Relaxed structures: Fm-3m SrF2(111) on Fm-3m K2PtCl6(111)

3 cells of SrF2(111) on 1 of K2PtCl6(111), with [11-2] along [10-1]; the film is strained by −3.4% and −3.4% in the plane and +3.3% along its normal. The learned potential PET-MAD placed the film on the substrate, for up to three pairs of terminations. DFT then relaxed up to 6 Å on each side of the interface, with the rest of the substrate held and the rest of the film rigid, and the same atoms of each slab alone.

The interface (24 Cl, 36 F, 8 K, 4 Pt and 18 Sr atoms), relaxed in r2SCAN+rVV10:
90
Lattice="6.8319 0 0 -3.416 5.9166 0 0 0 56" pbc="T T F"
Cl 1.659 0.957 7.573
Cl 5.177 0.953 7.577
Cl 3.42 4.003 7.572
K 0.004 3.938 7.783
Pt -3.41 5.915 8.905
Cl 0.002 1.887 10.279
Cl -1.773 4.974 10.278
Cl 1.788 4.966 10.278
K 3.419 1.972 10.354
K 0 0 13.136
Cl 3.416 0.072 13.188
Cl 1.771 2.922 13.188
Cl 5.061 2.922 13.188
Pt 3.416 1.972 14.531
Cl 1.771 1.022 15.874
Cl 5.061 1.022 15.874
K 0 3.944 15.925
Cl 3.416 3.872 15.874
K 3.416 1.972 18.715
Cl 0 2.045 18.766
Cl -1.645 4.894 18.766
Cl 1.645 4.894 18.766
Pt 0 3.944 20.109
K 0 0 21.504
Cl -1.645 2.994 21.453
Cl 1.645 2.994 21.453
Cl 0 5.844 21.453
Cl 1.593 0.995 24.348
K 0 3.94 24.319
Cl 3.484 4.032 24.349
Cl 5.169 0.876 24.352
Pt 3.417 5.911 25.733
K 3.416 1.967 26.764
Cl -0.063 1.915 27.045
Cl 1.788 4.891 27.045
Cl -1.714 5.007 27.039
F 3.426 1.959 29.302
F 0.01 3.931 29.452
F -3.405 5.902 29.602
Sr -1.109 1.957 30.326
Sr 2.279 3.948 30.328
Sr -1.139 5.886 30.327
F 4.537 0.009 31.227
F 1.183 1.972 31.227
F 4.56 3.894 31.227
F -1.117 1.955 32.838
F 2.286 3.941 32.839
F -1.135 5.894 32.839
Sr 1.153 1.958 33.748
Sr -2.267 3.927 33.748
Sr 1.148 5.905 33.748
F 3.427 1.958 34.638
F 0.011 3.93 34.638
F -3.405 5.902 34.638
F 1.151 1.959 36.286
F -2.265 3.932 36.286
F 1.151 5.904 36.286
Sr 3.428 1.959 37.184
Sr 0.012 3.932 37.184
Sr -3.404 5.904 37.184
F -1.127 1.958 38.081
F 2.289 3.93 38.081
F -1.127 5.902 38.081
F 3.428 1.959 39.73
F 0.012 3.932 39.73
F -3.404 5.904 39.73
Sr -1.126 1.959 40.628
Sr 2.29 3.932 40.628
Sr -1.126 5.904 40.628
F 1.15 1.958 41.525
F -2.266 3.93 41.525
F 1.15 5.902 41.525
F -1.127 1.959 43.173
F 2.289 3.932 43.173
F -1.127 5.904 43.173
Sr 1.15 1.959 44.074
Sr -2.266 3.932 44.074
Sr 1.15 5.904 44.074
F 3.428 1.958 44.976
F 0.012 3.931 44.976
F -3.404 5.903 44.976
F 1.153 1.957 46.591
F -2.263 3.929 46.591
F 1.153 5.901 46.591
Sr 3.429 1.956 47.499
Sr 0.013 3.929 47.499
Sr -3.403 5.901 47.499
F -1.125 1.956 48.399
F 2.291 3.929 48.399
F -1.125 5.901 48.399

The strained slab of Fm-3m SrF2(111) alone (36 F and 18 Sr atoms), relaxed in r2SCAN+rVV10:
54
Lattice="6.8319 0 0 -3.416 5.9166 0 0 0 32" pbc="T T F"
F 3.43 1.955 6.523
F 0.014 3.927 6.523
F -3.402 5.9 6.523
Sr -1.125 1.955 7.411
Sr 2.291 3.928 7.412
Sr -1.125 5.899 7.411
F 1.152 1.955 8.32
F -2.264 3.927 8.32
F 1.152 5.899 8.32
F -1.126 1.955 9.928
F 2.29 3.927 9.929
F -1.126 5.899 9.928
Sr 1.151 1.955 10.836
Sr -2.265 3.927 10.837
Sr 1.151 5.899 10.837
F 3.428 1.954 11.731
F 0.012 3.927 11.731
F -3.404 5.899 11.731
F 1.152 1.956 13.379
F -2.264 3.929 13.379
F 1.152 5.901 13.379
Sr 3.429 1.956 14.277
Sr 0.013 3.928 14.277
Sr -3.402 5.901 14.277
F -1.126 1.954 15.175
F 2.29 3.927 15.175
F -1.126 5.899 15.175
F 3.429 1.956 16.823
F 0.013 3.929 16.823
F -3.403 5.901 16.823
Sr -1.125 1.956 17.721
Sr 2.291 3.928 17.721
Sr -1.125 5.901 17.721
F 1.151 1.954 18.619
F -2.265 3.927 18.619
F 1.151 5.899 18.619
F -1.125 1.956 20.267
F 2.29 3.929 20.267
F -1.125 5.901 20.267
Sr 1.151 1.956 21.168
Sr -2.265 3.928 21.168
Sr 1.151 5.901 21.168
F 3.429 1.955 22.07
F 0.013 3.927 22.07
F -3.403 5.9 22.07
F 1.154 1.954 23.685
F -2.262 3.926 23.685
F 1.154 5.898 23.685
Sr 3.43 1.953 24.593
Sr 0.014 3.925 24.593
Sr -3.402 5.897 24.593
F -1.124 1.953 25.492
F 2.292 3.925 25.492
F -1.124 5.898 25.492
